Relaxed crystal structures

K2SrTa2O7 (I4/mmm), relaxed in PBE:
{"group": "I4/mmm", "cell": {"a": 4.012, "c": 22.054}, "sites": [["K", "4e", 0, 0, 0.1932], ["Sr", "2a", 0, 0, 0], ["Ta", "4e", 0, 0, 0.4039], ["O", "2b", 0, 0, 0.5], ["O", "4e", 0, 0, 0.3192], ["O", "8g", 0, 0.5, 0.0874]]}

SrLa2Al2O7 (I4/mmm), relaxed in PBE:
{"group": "I4/mmm", "cell": {"a": 3.782, "c": 20.662}, "sites": [["La", "4e", 0, 0, 0.1805], ["Sr", "2a", 0, 0, 0], ["Al", "4e", 0, 0, 0.41], ["O", "2b", 0, 0, 0.5], ["O", "4e", 0, 0, 0.2985], ["O", "8g", 0, 0.5, 0.0997]]}

SrLa2Sc2O7 (I4/mmm), relaxed in PBE:
{"group": "I4/mmm", "cell": {"a": 4.081, "c": 20.852}, "sites": [["La", "4e", 0, 0, 0.1829], ["Sr", "2a", 0, 0, 0], ["Sc", "4e", 0, 0, 0.402], ["O", "2b", 0, 0, 0.5], ["O", "4e", 0, 0, 0.2919], ["O", "8g", 0, 0.5, 0.1079]]}

Sr3Hf2O7 (I4/mmm), relaxed in PBE:
{"group": "I4/mmm", "cell": {"a": 4.142, "c": 21.032}, "sites": [["Sr", "4e", 0, 0, 0.1867], ["Sr", "2a", 0, 0, 0], ["Hf", "4e", 0, 0, 0.4002], ["O", "2b", 0, 0, 0.5], ["O", "4e", 0, 0, 0.3011], ["O", "8g", 0, 0.5, 0.0982]]}

SrSc2Ac2O7 (I4/mmm), relaxed in PBE:
{"group": "I4/mmm", "cell": {"a": 4.099, "c": 21.495}, "sites": [["Ac", "4e", 0, 0, 0.1815], ["Sr", "2a", 0, 0, 0], ["Sc", "4e", 0, 0, 0.4056], ["O", "2b", 0, 0, 0.5], ["O", "4e", 0, 0, 0.2958], ["O", "8g", 0, 0.5, 0.104]]}

BaSr2Hf2O7 (I4/mmm), relaxed in PBE:
{"group": "I4/mmm", "cell": {"a": 4.17, "c": 21.15}, "sites": [["Sr", "4e", 0, 0, 0.187], ["Ba", "2a", 0, 0, 0], ["Hf", "4e", 0, 0, 0.3985], ["O", "2b", 0, 0, 0.5], ["O", "4e", 0, 0, 0.3008], ["O", "8g", 0, 0.5, 0.1009]]}

SrSm2Al2O7 (I4/mmm), relaxed in PBE:
{"group": "I4/mmm", "cell": {"a": 3.745, "c": 20.055}, "sites": [["Sm", "4e", 0, 0, 0.1813], ["Sr", "2a", 0, 0, 0], ["Al", "4e", 0, 0, 0.4061], ["O", "2b", 0, 0, 0.5], ["O", "4e", 0, 0, 0.2969], ["O", "8g", 0, 0.5, 0.1035]]}

SrGd2Al2O7 (I4/mmm), relaxed in PBE:
{"group": "I4/mmm", "cell": {"a": 3.743, "c": 19.835}, "sites": [["Gd", "4e", 0, 0, 0.1818], ["Sr", "2a", 0, 0, 0], ["Al", "4e", 0, 0, 0.4048], ["O", "2b", 0, 0, 0.5], ["O", "4e", 0, 0, 0.296], ["O", "8g", 0, 0.5, 0.1045]]}

SrLa2Ti2O7 (I4/mmm), relaxed in PBE:
{"group": "I4/mmm", "cell": {"a": 3.952, "c": 20.475}, "sites": [["La", "4e", 0, 0, 0.1829], ["Sr", "2a", 0, 0, 0], ["Ti", "4e", 0, 0, 0.4042], ["O", "2b", 0, 0, 0.5], ["O", "4e", 0, 0, 0.2974], ["O", "8g", 0, 0.5, 0.1007]]}

SrEu2Ti2O7 (I4/mmm), relaxed in PBE:
{"group": "I4/mmm", "cell": {"a": 3.933, "c": 20.122}, "sites": [["Eu", "4e", 0, 0, 0.1837], ["Sr", "2a", 0, 0, 0], ["Ti", "4e", 0, 0, 0.4008], ["O", "2b", 0, 0, 0.5], ["O", "4e", 0, 0, 0.3014], ["O", "8g", 0, 0.5, 0.0996]]}
